Relaxed surfaces of KGdHfO4 (Pnma)

Miller indices refer to the conventional cell with roughly a = 10.2 Å, b = 3.4 Å, c = 11.8 Å. A slab's termination, or an adsorbate's site, needn't be the most stable one. Unless it was free, the lattice is the bulk crystal's, which may come from another functional.

A (001) slab (4 Gd, 4 Hf, 4 K and 16 O atoms), relaxed in r2SCAN:
28
Lattice="3.3252 0 0 0 10.213 0 0 0 26.3689" pbc="T T F"
O 0.831 4.989 7.973
K 0.831 7.559 8.393
O 2.494 2.416 8.629
Gd 0.831 0.941 8.984
Hf 2.494 4.396 8.98
O 2.494 9.582 9.068
O 2.494 6.213 10.192
O 0.831 4.054 10.469
O 0.831 0.606 11.099
Gd 2.494 9.319 11.43
Hf 0.831 5.813 11.561
K 2.494 2.525 12.014
O 0.831 7.824 12.009
O 2.494 5.25 12.733
O 2.494 0.144 13.636
O 0.831 2.717 14.36
K 2.494 7.632 14.355
Hf 0.831 0.706 14.808
Gd 2.494 4.212 14.939
O 0.831 5.712 15.27
O 0.831 9.16 15.9
O 2.494 1.107 16.177
O 2.494 4.476 17.301
Gd 0.831 6.048 17.385
Hf 2.494 9.503 17.389
O 2.494 7.522 17.74
K 0.831 2.453 17.976
O 0.831 10.095 18.395

A (212) slab (20 Gd, 20 Hf, 20 K and 80 O atoms), relaxed in r2SCAN:
140
Lattice="12.1874 0 0 3.629 13.1841 0 0 0 28.5692" pbc="T T F"
K 1.949 1.882 7.675
O 9.912 8.534 7.926
O 4.15 3.173 8.177
O 12.654 9.62 8.288
O 11.749 2.356 8.405
Gd 7.806 8.439 8.545
O 13.655 12.547 8.645
Gd 9.714 1.586 8.83
Hf 5.371 1.817 8.849
K 2.967 7.396 8.843
K 9.802 11.462 8.851
O 7.329 1.415 9.007
O 5.548 8.456 8.966
O 4.213 0.291 9.08
Hf 11.343 8.367 9.226
O 1.849 4.924 9.298
O 7.56 10.353 9.281
Gd 11.87 4.229 9.483
Hf 13.461 10.878 9.593
O 9.743 3.647 9.86
O 4.845 5.386 9.931
Gd 5.457 10.474 9.91
Hf 3.458 4.043 9.998
O 11.057 6.51 10.05
K 0.129 0.375 10.349
O 7.979 7.139 10.33
K 7.281 4.329 10.403
O 3.132 10.691 10.362
O 2.278 2.092 10.594
O 4.989 2.395 10.648
O 12.916 8.828 10.734
O 10.2 9.041 10.735
Gd 5.664 7.205 10.892
O 9.844 1.074 10.977
O 12.06 11.397 10.999
Hf 3.72 0.607 11.116
Gd 7.675 0.511 11.369
Hf 9.595 7.049 11.544
O 5.98 12.329 11.476
O 3.512 7.374 11.601
O 12.214 3.671 11.673
K 13.243 6.361 11.666
O 5.524 9.364 11.711
O 9.086 12.965 11.758
K 8.104 10.286 11.894
Gd 9.964 3.071 11.994
O 3.003 4.25 12.1
Hf 11.772 9.659 12.179
O 7.831 2.477 12.387
Gd 3.331 9.395 12.389
Hf 1.658 2.779 12.503
O 9.183 5.31 12.542
O 6.101 5.958 12.826
O 11.083 7.726 12.929
K 14.108 12.474 12.934
O 3.145 1.272 13.019
O 0.451 1.005 13.076
K 5.355 3.133 13.122
O 8.414 7.814 13.158
Gd 3.807 6.09 13.441
O 13.377 9.786 13.365
O 11.609 13.091 13.506
O 10.271 10.226 13.597
Hf 5.575 12.68 13.564
Hf 7.728 5.908 13.975
O 4.196 11.231 13.993
Gd 9.504 12.472 14.009
K 11.459 5.243 14.249
O 10.391 2.554 14.287
O 1.741 6.177 14.307
O 3.702 8.184 14.264
K 6.171 9.118 14.32
O 7.239 11.807 14.283
Gd 8.126 1.89 14.56
O 1.247 3.13 14.578
Hf 9.902 8.454 14.594
Hf 12.055 1.681 15.006
O 7.359 4.136 14.973
O 6.021 1.27 15.063
Gd 13.822 8.272 15.128
O 4.253 4.576 15.205
O 9.216 6.548 15.412
K 12.275 11.229 15.447
O 1.362 0.172 15.494
K 3.522 1.888 15.635
O 6.548 6.636 15.641
O 14.485 13.09 15.551
O 11.528 8.404 15.745
O 8.447 9.052 16.028
Hf 3.784 11.582 16.067
Gd 2.111 4.967 16.18
O 9.799 11.884 16.183
Hf 5.858 4.703 16.391
O 14.627 10.112 16.471
Gd 7.666 11.291 16.575
K 9.526 4.076 16.674
O 8.544 1.396 16.812
O 12.105 4.998 16.859
K 4.387 8.002 16.903
O 5.416 10.691 16.898
O 1.931 6.988 16.969
Hf 8.035 7.313 17.025
O 11.65 2.033 17.093
Gd 6.325 0.667 17.2
Hf 10.281 0.571 17.454
O 4.156 0.103 17.593
O 5.571 2.965 17.571
Gd 11.966 7.157 17.678
O 7.43 5.321 17.835
O 4.714 5.534 17.837
O 12.641 11.966 17.922
O 15.352 12.27 17.976
K 1.684 0.802 18.22
O 2.311 3.671 18.208
O 9.651 7.223 18.24
K 10.349 10.032 18.165
O 6.573 7.852 18.519
O 12.786 8.975 18.64
Hf 14.172 10.318 18.572
Gd 12.173 3.888 18.659
O 7.887 10.715 18.709
Hf 4.17 3.484 18.977
Gd 5.761 10.132 19.087
O 10.07 4.008 19.288
Hf 6.288 5.995 19.344
O 3.593 9.439 19.274
O 9.787 0.887 19.49
O 12.082 5.905 19.604
O 10.3 12.946 19.563
K 7.828 2.899 19.715
K 2.476 6.966 19.725
Hf 12.258 12.544 19.721
Gd 7.917 12.776 19.74
O 3.978 1.815 19.926
Gd 9.824 5.922 20.024
O 5.882 12.005 20.166
O 4.977 4.742 20.282
O 13.479 11.189 20.393
O 7.718 5.831 20.645
K 3.494 12.475 20.896

A (210) slab (16 Gd, 16 Hf, 16 K and 64 O atoms), relaxed in r2SCAN:
112
Lattice="11.9483 0 0 0 12.1874 0 0 0 26.4774" pbc="T T F"
O 6.224 3.541 7.978
O 11.698 9.634 7.978
K 4.224 0.387 8.142
K 1.75 6.48 8.142
K 7.467 5.971 8.165
K 10.455 12.065 8.165
O 4.333 5.962 8.289
O 1.641 12.055 8.289
O 11.045 2.304 8.523
O 6.878 8.398 8.523
O 3.403 2.895 8.62
O 2.571 8.989 8.62
Gd 1.307 2.064 8.799
Gd 4.667 8.158 8.799
Hf 7.259 2.474 9.209
Hf 4.638 4.268 9.214
Hf 10.663 8.567 9.209
Hf 1.337 10.361 9.214
O 0.91 4.332 9.261
Gd 10.69 4.31 9.269
O 5.065 10.425 9.261
Gd 7.232 10.404 9.269
O 7.683 0.531 9.368
O 10.24 6.625 9.368
O 8.496 3.743 10.038
O 9.427 9.837 10.038
O 5.967 2.818 10.593
O 6.195 5.552 10.626
O 0.007 8.912 10.593
O 11.728 11.646 10.626
O 1.531 1.822 11.004
O 3.616 4.796 11.029
O 4.443 7.916 11.004
O 2.358 10.89 11.029
K 10.239 1.695 11.213
K 7.684 7.789 11.213
Gd 1.4 4.161 11.433
O 11.043 4.232 11.403
Gd 4.575 10.255 11.433
O 6.879 10.325 11.403
Hf 7.291 4.184 11.813
Hf 10.631 10.278 11.813
Hf 1.229 0.089 11.987
Hf 4.745 6.183 11.987
Gd 7.224 0.257 12.079
Gd 10.698 6.351 12.079
O 5.038 0.083 12.251
O 0.936 6.177 12.251
K 4.118 2.474 12.429
K 1.856 8.567 12.429
O 7.829 2.451 12.728
O 10.094 8.544 12.728
O 8.435 5.567 12.757
O 9.487 11.661 12.757
O 5.853 4.761 13.161
O 0.121 10.854 13.161
O 11.827 1.334 13.316
O 6.096 7.428 13.316
O 2.461 0.528 13.72
O 1.853 3.644 13.749
O 3.514 6.622 13.72
O 4.121 9.738 13.749
K 10.093 3.621 14.046
K 7.829 9.715 14.046
O 11.012 6.012 14.224
O 6.911 12.106 14.224
Gd 1.25 5.839 14.396
Gd 4.724 11.932 14.396
Hf 7.204 6.006 14.489
Hf 10.719 12.1 14.489
Hf 1.317 1.91 14.663
Hf 4.658 8.004 14.663
Gd 7.374 1.934 15.042
Gd 10.549 8.028 15.042
O 5.069 1.864 15.073
O 0.905 7.957 15.073
K 4.264 4.4 15.263
K 1.71 10.493 15.263
O 9.59 1.298 15.448
O 8.333 7.392 15.448
O 7.506 4.273 15.472
O 10.416 10.367 15.472
O 0.22 0.542 15.85
O 11.94 3.276 15.885
O 5.754 6.636 15.85
O 5.982 9.369 15.885
O 2.521 2.351 16.439
O 3.453 8.445 16.439
O 1.708 5.563 17.11
O 4.266 11.657 17.11
Gd 4.716 1.785 17.207
O 6.884 1.764 17.215
Gd 1.258 7.879 17.207
O 11.039 7.857 17.215
Hf 10.612 1.827 17.262
Hf 1.285 3.621 17.267
Hf 7.311 7.921 17.262
Hf 4.689 9.715 17.267
Gd 7.281 4.031 17.677
Gd 10.641 10.125 17.677
O 9.377 3.199 17.858
O 8.545 9.293 17.858
O 5.07 3.79 17.954
O 0.904 9.884 17.954
O 10.308 0.133 18.188
O 7.615 6.227 18.188
K 1.493 0.124 18.311
K 10.198 5.708 18.334
K 4.481 6.218 18.311
K 7.725 11.802 18.334
O 0.25 2.554 18.499
O 5.724 8.648 18.499

A (100) slab (8 Gd, 8 Hf, 8 K and 32 O atoms), relaxed in r2SCAN:
56
Lattice="6.6504 0 0 0 11.9483 0 0 0 25.82" pbc="T T F"
K 4.163 11.048 7.44
K 5.678 3.88 7.573
O 4.223 1.611 8.042
O 0.776 2.161 8.278
O 0.793 5.857 9.306
O 4.188 5.868 9.276
Gd 2.492 1.472 9.373
Gd 5.844 1.328 9.492
O 2.556 11.025 9.512
O 5.778 10.957 9.548
Hf 2.496 7.056 9.84
Hf 5.811 7.104 9.885
O 0.851 8.278 10.182
O 4.13 8.291 10.185
O 5.788 3.564 10.614
O 2.519 3.557 10.666
Gd 0.863 10.653 10.873
O 0.862 0.86 11.035
Gd 4.151 10.731 11.024
O 4.157 0.936 11.071
Hf 0.826 4.538 11.16
Hf 4.159 4.576 11.233
O 2.497 6.092 11.498
O 5.806 6.108 11.523
O 2.474 10.131 12.688
O 5.838 10.146 12.74
K 2.49 1.806 12.803
K 5.836 1.797 12.822
K 0.811 7.772 12.996
K 4.156 7.78 13.015
O 0.809 4.171 13.078
O 4.173 4.156 13.13
O 0.841 0.135 14.295
O 4.149 0.118 14.32
Hf 2.487 10.55 14.584
O 2.49 6.91 14.747
Hf 5.821 10.512 14.658
Gd 2.495 4.757 14.793
O 5.784 6.834 14.783
Gd 5.783 4.679 14.945
O 0.859 9.538 15.204
O 4.128 9.531 15.152
O 2.516 2.317 15.633
O 5.795 2.305 15.637
Hf 0.836 1.13 15.933
Hf 4.151 1.082 15.978
O 0.869 4.982 16.27
O 4.091 5.051 16.306
Gd 0.803 7.302 16.325
Gd 4.154 7.446 16.444
O 2.459 11.842 16.542
O 5.854 11.831 16.512
O 5.87 8.136 17.539
O 2.424 7.584 17.775
K 0.969 9.853 18.245
K 2.484 5.072 18.376

A (112) slab (16 Gd, 16 Hf, 16 K and 64 O atoms), relaxed in r2SCAN:
112
Lattice="10.7407 0 0 2.0589 13.5186 0 0 0 26.5747" pbc="T T F"
O 1.547 8.008 7.698
K 10.212 6.341 7.906
O 7.272 1.016 8.082
O 7.011 8.549 8.242
K 4.201 3.769 8.311
O 4.701 6.52 8.326
O 1.731 4.628 8.424
O 9.568 3.784 8.49
O 8.126 11.398 8.498
O 2.017 1.674 8.652
Gd 12.221 9.795 8.688
Gd 5.504 0.034 8.87
Hf 0.622 3.145 9.006
Gd 2.587 6.626 9.096
Gd 7.668 2.776 9.153
Hf 6.357 6.899 9.232
Hf 8.254 9.667 9.32
K 10.633 12.7 9.441
Hf 1.493 0.029 9.693
O 10.378 1.129 9.685
O 10.283 9.691 9.686
K 4.806 9.985 9.671
O 5.4 12.788 9.722
O 5.586 2.087 9.97
O 6.605 4.994 10.01
O 2.501 11.778 9.987
O 2.398 8.721 10.235
O 8.276 7.533 10.307
O 11.438 6.408 10.505
O 8.316 13.024 10.883
O 0.629 3.264 11.028
O 3.612 5.26 11.013
O 5.619 7.426 10.996
K 9.112 5.138 11.071
O 7.259 9.974 11.054
K 3.282 2.413 11.306
O 8.401 2.401 11.315
Gd 11.18 8.325 11.482
O 1.32 0.35 11.644
Hf 10.212 1.634 11.664
Gd 6.405 12.149 11.745
Hf 5.438 5.316 11.782
Gd 6.362 1.457 11.97
Gd 1.575 5.179 12.142
Hf 7.458 8.112 12.072
Hf 2.499 11.866 12.192
O 11.536 13.234 12.287
K 9.589 11.219 12.413
O 4.355 11.19 12.481
K 3.693 8.357 12.604
O 5.493 3.526 12.755
O 12.172 10.251 12.78
O 4.495 0.556 12.851
O 7.155 6.154 12.863
O 9.266 8.403 12.866
O 1.348 7.155 13.145
O 10.425 4.885 13.433
O 2.504 3.631 13.707
O 4.614 5.885 13.71
O 7.276 11.484 13.724
O 10.338 1.791 13.796
O 6.277 8.512 13.818
K 8.078 3.684 13.975
O 7.415 0.853 14.096
K 2.181 0.817 14.162
O 2.291 12.327 14.289
Hf 9.269 0.177 14.384
Gd 10.197 6.86 14.436
Hf 4.311 3.924 14.501
Gd 5.409 10.583 14.607
Hf 6.331 6.723 14.792
Gd 7.425 13.409 14.83
Hf 12.297 10.408 14.914
O 10.448 11.692 14.932
Gd 0.595 3.714 15.096
O 3.368 9.642 15.262
K 8.487 9.625 15.269
O 4.513 2.066 15.52
K 2.659 6.904 15.509
O 11.14 8.777 15.549
O 6.148 4.612 15.577
O 8.157 6.776 15.561
O 5.515 12.534 15.693
O 11.077 5.631 16.072
O 9.378 3.318 16.343
O 3.489 4.504 16.264
O 9.267 0.264 16.589
O 5.164 7.045 16.565
O 6.184 9.951 16.607
K 6.966 2.059 16.909
O 1.487 2.34 16.885
O 12.131 10.914 16.891
Hf 10.275 12.013 16.883
O 8.429 12.774 16.854
K 3.196 12.86 17.132
Hf 3.514 2.372 17.254
Hf 5.41 5.14 17.342
Gd 4.1 9.267 17.424
Gd 9.188 5.409 17.478
Hf 11.147 8.897 17.571
Gd 6.267 12.007 17.707
Gd 10.293 2.242 17.89
O 9.749 10.367 17.922
O 3.65 0.643 18.078
O 2.201 8.259 18.087
O 7.071 5.508 18.242
O 10.039 7.411 18.152
O 4.747 3.499 18.336
K 7.565 8.26 18.258
O 4.497 11.028 18.492
K 1.559 5.705 18.685
O 10.229 4.03 18.879

A (310) slab (20 Gd, 20 Hf, 20 K and 80 O atoms), relaxed in r2SCAN:
140
Lattice="11.9483 0 0 0 14.2765 0 0 0 28.9451" pbc="T T F"
O 6.15 2.442 8.079
K 4.158 13.573 8.732
O 11.007 1.369 8.805
K 10.464 13.178 8.851
O 3.447 1.854 8.962
K 1.843 6.04 8.995
Gd 1.23 1.207 9.149
Gd 10.678 3.59 9.124
O 1.585 13.25 9.053
O 0.942 3.522 9.165
Hf 7.38 1.592 9.318
O 10.243 5.734 9.287
O 11.701 10.811 9.26
Hf 4.774 3.121 9.458
K 7.79 7.007 9.598
O 7.733 13.986 9.777
O 6.909 9.602 9.909
O 2.613 10.398 10.031
O 8.522 2.963 10.052
O 6.111 4.817 10.218
O 4.151 7.232 10.153
Gd 4.691 9.463 10.191
O 5.108 11.752 10.247
Gd 7.26 11.727 10.281
Hf 1.304 11.798 10.327
O 5.993 2.071 10.694
Hf 10.672 9.99 10.686
O 3.593 4.256 10.772
O 9.441 11.385 11.239
O 11.048 3.717 11.3
O 1.482 1.361 11.376
Gd 1.323 3.689 11.361
Hf 4.728 5.883 11.449
Gd 10.618 5.953 11.415
K 10.236 1.252 11.526
O 0.943 5.914 11.546
O 10.197 8.253 11.529
O 11.72 13.276 11.491
Hf 7.325 3.806 11.627
K 1.876 8.396 11.571
O 0.05 10.606 11.946
O 2.337 12.646 12.029
O 8.437 5.323 12.288
O 4.367 9.593 12.421
Gd 4.542 12.003 12.411
O 6.865 12.063 12.386
O 6.089 7.237 12.472
K 7.668 9.418 12.579
K 4.066 2.281 12.703
Hf 1.209 14.188 12.727
Gd 7.189 14.271 12.691
O 7.82 2.264 12.846
O 5.014 14.142 12.819
O 5.904 4.581 12.904
Hf 10.634 12.151 12.898
O 3.538 6.611 13.081
O 9.459 13.662 13.552
O 1.767 3.669 13.714
O 11.025 6.136 13.74
O 11.782 1.359 13.802
Gd 1.274 5.976 13.803
Hf 4.69 8.143 13.803
K 10.167 3.627 13.892
Hf 7.234 6.047 13.887
Gd 10.631 8.325 13.925
K 1.759 10.761 13.997
O 0.928 8.215 14.095
O 0.092 12.992 14.147
O 10.125 10.644 14.154
O 2.399 0.678 14.34
O 8.373 7.625 14.602
O 6.902 0.088 14.849
O 6.065 9.588 14.795
O 4.15 11.935 14.789
K 7.734 11.818 14.947
Gd 4.657 14.254 15.019
Hf 10.664 0.161 15.14
Hf 1.261 2.256 15.056
Gd 7.248 2.326 15.141
K 4.194 4.675 15.052
O 5.807 6.944 15.14
O 5.051 2.167 15.203
O 7.741 4.633 15.229
O 3.485 8.917 15.391
O 9.513 1.692 15.861
O 11.879 3.723 16.038
Hf 4.659 10.429 16.046
O 1.847 6.038 16.096
O 10.989 8.437 16.124
K 10.04 6.023 16.241
Hf 7.183 8.392 16.216
Gd 1.216 8.308 16.252
K 1.694 13.16 16.364
O 0.116 1.066 16.471
Gd 10.517 10.576 16.533
O 10.342 12.986 16.522
O 0.891 10.515 16.558
O 2.464 2.981 16.655
O 8.311 9.933 16.914
O 6.023 11.974 16.996
Hf 1.352 4.497 17.316
O 4.222 0.05 17.414
O 6.917 2.389 17.397
K 4.263 7.051 17.418
K 7.851 14.184 17.373
Gd 4.644 2.35 17.529
Hf 10.702 2.42 17.495
O 5.746 9.303 17.452
O 5.074 4.586 17.643
Gd 7.298 4.613 17.583
O 7.457 6.942 17.566
O 3.466 11.194 17.703
O 9.568 4.048 18.169
O 0.019 6.232 18.249
Hf 4.696 12.59 18.258
Hf 7.279 10.783 18.616
O 0.137 3.486 18.725
O 11.083 10.827 18.697
Gd 1.286 10.852 18.663
O 10.122 1.071 18.789
Gd 10.666 13.118 18.752
O 2.549 5.34 18.891
O 8.588 12.182 18.911
O 0.935 12.979 19.035
O 1.759 8.595 19.17
K 1.818 1.297 19.355
Hf 10.748 5.182 19.485
Hf 1.406 6.711 19.625
O 4.275 2.569 19.658
O 5.726 11.768 19.682
Gd 4.705 4.714 19.82
O 6.917 4.78 19.777
Gd 7.205 7.096 19.793
O 7.559 9.33 19.889
K 7.806 2.259 19.951
O 9.422 6.45 19.981
O 5.034 6.935 20.137
K 4.492 9.401 20.096
K 10.132 9.008 20.214
O 0.177 5.862 20.863

A (102) slab (16 Gd, 16 Hf, 16 K and 64 O atoms), relaxed in r2SCAN with the first 40 atoms held:
112
Lattice="6.6504 0 0 0 23.6639 0 0 0 25.8971" pbc="T T F"
O 0.831 17.349 11.072
O 4.157 17.349 11.072
O 2.494 0.87 11.272
O 5.819 0.87 11.272
Gd 2.494 10.469 11.35
Gd 5.819 10.469 11.35
Hf 2.494 22.381 11.375
Hf 5.819 22.381 11.375
Gd 2.494 4.354 11.691
Gd 5.819 4.354 11.691
Hf 2.494 16.247 11.749
Hf 5.819 16.247 11.749
O 0.831 11.914 11.784
O 4.157 11.914 11.784
O 0.831 5.44 12.738
O 4.157 5.44 12.738
O 0.831 22.332 12.667
O 4.157 22.332 12.667
O 0.831 15.267 12.773
O 4.157 15.267 12.773
K 2.494 7.507 12.937
K 5.819 7.507 12.937
K 0.831 19.379 12.96
K 4.157 19.379 12.96
K 0.831 1.309 13.512
K 4.157 1.309 13.512
K 2.494 13.1 13.488
K 5.819 13.1 13.488
O 2.494 3.375 13.711
O 5.819 3.375 13.711
O 2.494 17.212 13.676
O 5.819 17.212 13.676
O 2.494 10.148 13.781
O 5.819 10.148 13.781
Hf 0.831 16.233 14.7
Hf 4.157 16.233 14.7
O 2.494 20.565 14.664
O 5.819 20.565 14.664
Gd 0.831 4.462 14.757
Gd 4.157 4.462 14.757
K 4.156 10.376 7.846
K 5.82 22.594 7.86
K 5.826 3.943 8.406
K 2.486 3.976 8.413
K 0.825 16.409 8.407
K 4.164 16.417 8.391
O 2.546 8.29 8.488
O 5.767 8.294 8.489
O 5.818 18.489 8.528
O 5.819 1.367 8.636
O 2.495 18.413 8.572
O 2.494 1.448 8.669
Hf 0.831 7.602 9.445
O 5.764 11.947 9.455
O 2.549 11.951 9.451
Hf 4.157 7.479 9.56
Gd 0.838 19.271 9.734
Gd 4.149 19.274 9.734
Hf 0.848 1.25 9.911
Hf 4.14 1.252 9.909
O 2.472 6.229 9.972
O 5.841 6.225 9.964
O 0.802 22.746 9.956
O 4.186 22.747 9.955
Gd 0.832 13.19 10.066
Gd 4.156 13.288 10.188
O 2.472 14.929 10.158
O 5.84 14.932 10.156
O 0.824 3.251 10.325
O 4.164 3.259 10.316
O 2.494 20.4 10.848
O 5.82 20.401 10.824
O 0.829 8.871 10.91
O 4.158 8.861 10.938
O 2.495 23.655 15.044
O 5.818 0.003 15.051
O 0.891 8.011 15.051
O 4.098 8.011 15.052
Hf 0.804 10.087 15.114
Hf 4.183 10.087 15.114
O 5.818 15.118 15.313
O 2.495 15.194 15.294
Gd 0.827 22.022 15.34
Gd 4.16 22.022 15.339
O 0.818 12.064 15.48
O 4.171 12.064 15.48
O 5.818 5.722 15.644
O 2.495 5.632 15.817
O 0.84 17.624 16.087
O 4.148 17.622 16.087
O 0.842 2.469 16.221
O 4.146 2.469 16.218
Hf 2.494 7.563 16.437
O 5.819 9.655 16.379
Gd 2.494 19.245 16.399
Gd 5.819 19.228 16.416
O 2.494 9.842 16.456
Hf 2.494 1.129 16.608
Hf 5.819 1.143 16.615
Hf 5.819 7.495 16.57
Gd 5.819 13.288 16.797
O 0.829 20.513 16.969
O 4.159 20.513 16.968
Gd 2.494 12.248 17.184
O 0.828 0.1 17.267
O 4.159 0.103 17.27
O 0.867 7.255 17.642
O 4.121 7.255 17.642
O 0.936 13.476 17.965
O 4.052 13.476 17.966
K 2.494 15.504 18.139
K 2.495 5.226 18.507

A (312) slab (20 Gd, 20 Hf, 20 K and 80 O atoms), relaxed in r2SCAN:
140
Lattice="13.6745 0 0 -4.8516 13.4269 0 0 0 26.4045" pbc="T T F"
K 10.671 6.873 6.888
O 9.334 8.992 7.746
K -4.129 12.542 7.72
O 7.696 2.685 7.858
O 1.379 9.216 8.013
O 0.678 1.551 8.114
O 10.86 2.353 8.161
O -1.576 5.369 8.244
Gd 7.28 10.06 8.202
Gd -0.769 3.331 8.292
O 6.827 12.039 8.482
Hf -0.309 9.982 8.64
O -2.109 11.002 8.643
K 0.804 6.577 8.736
Hf 6.264 3.56 8.943
Hf 9.259 2.403 9.142
O -1.345 8.443 9.085
Gd 2.384 2.142 9.205
O 1.276 4.057 9.192
O 3.897 6.75 9.21
Gd 3.364 8.942 9.166
K 1.6 13.358 9.193
O 4.337 3.637 9.405
Hf -3.319 9.204 9.438
O 5.526 9.609 9.387
O 3.732 0.265 9.507
O 3.149 11.172 9.593
O 6.548 5.238 9.866
O 8.525 10.136 9.969
K 12.53 0.687 10.085
Gd 5.176 11.91 10.084
O 9.365 0.75 10.274
Gd 11.331 5.504 10.329
O 0.048 10.933 10.31
O 6.915 2.574 10.441
O -1.228 3.452 10.441
O 9.276 4.023 10.354
O 10.014 7.5 10.429
K 7.216 7.685 10.497
Hf -1.756 12.14 10.513
Hf 4.378 5.513 10.582
O -3.713 12.805 10.845
O 2.518 8.671 11.245
O -2.794 10.314 11.23
Gd 0.722 4.165 11.31
O -0.436 6.067 11.371
O 1.968 2.119 11.477
K 4.713 1.815 11.605
Hf 7.611 4.224 11.637
Gd 2.127 10.966 11.59
O 2.71 5.533 11.734
K -0.48 8.654 11.694
Hf 8.946 11.047 11.729
O 7.084 12.013 11.875
O 1.553 13.113 11.927
O 4.918 7.042 11.982
O 4.104 11.81 12.144
O 5.582 4.441 12.311
Gd 8.381 0.533 12.481
K 10.934 2.813 12.468
O -1.536 12.905 12.452
K 5.651 9.671 12.639
Hf 1.521 0.538 12.657
O 10.803 5.457 12.658
O 7.738 6.005 12.653
Hf 2.914 7.368 12.753
Gd 9.765 7.433 12.803
O 8.49 9.409 12.779
O 13.171 1.206 12.947
O 8.139 2.893 12.979
O 0.683 10.538 13.425
O -4.349 12.224 13.458
O 0.333 4.021 13.626
Gd -0.943 5.997 13.602
Hf 5.907 6.063 13.651
O -1.981 7.974 13.747
Hf 7.302 12.892 13.748
K 3.171 3.76 13.765
O 1.084 7.426 13.751
K -2.111 10.618 13.936
Gd 0.442 12.898 13.924
O 10.358 0.526 13.953
O 3.239 8.99 14.092
O 4.719 1.621 14.261
O 3.904 6.389 14.421
O 7.27 0.318 14.477
O 1.738 1.418 14.529
Hf -0.123 2.384 14.676
K 9.302 4.776 14.711
O 6.112 7.898 14.669
Gd 6.696 2.464 14.815
Hf 1.211 9.206 14.767
K 4.109 11.615 14.799
O 6.854 11.311 14.928
O 9.258 7.364 15.034
Gd 8.1 9.266 15.094
O 11.617 3.117 15.174
O 6.304 4.759 15.159
O 12.535 0.625 15.559
Hf 4.444 7.918 15.822
Hf 10.579 1.29 15.892
K 1.607 5.746 15.906
O -1.191 5.93 15.975
O -0.454 9.407 16.05
O 10.05 9.978 15.963
O 1.907 10.857 15.963
O 8.774 2.498 16.095
Gd -2.509 7.926 16.075
O -0.542 12.681 16.131
Gd 3.647 1.521 16.321
K -3.708 12.744 16.32
O 0.297 3.294 16.435
O 2.275 8.192 16.538
O 5.674 2.258 16.811
O 5.091 13.166 16.898
O 3.297 3.822 17.017
Hf 12.141 4.227 16.967
O 4.485 9.794 16.999
K 7.222 0.072 17.212
Gd 5.459 4.489 17.238
O 4.926 6.681 17.194
O 7.547 9.374 17.213
Gd 6.438 11.289 17.2
O 10.168 4.987 17.319
Hf -0.437 11.028 17.262
Hf 2.558 9.87 17.461
K 8.019 6.854 17.67
O 10.932 2.429 17.761
Hf 9.131 3.449 17.764
O 1.996 1.392 17.923
Gd 9.591 10.1 18.112
Gd 1.543 3.371 18.203
O 10.399 8.062 18.16
O -2.038 11.078 18.243
O 8.144 11.88 18.29
O 7.443 4.215 18.391
O 1.126 10.745 18.546
K 12.952 0.889 18.685
O -0.511 4.439 18.659
K -1.845 6.56 19.516
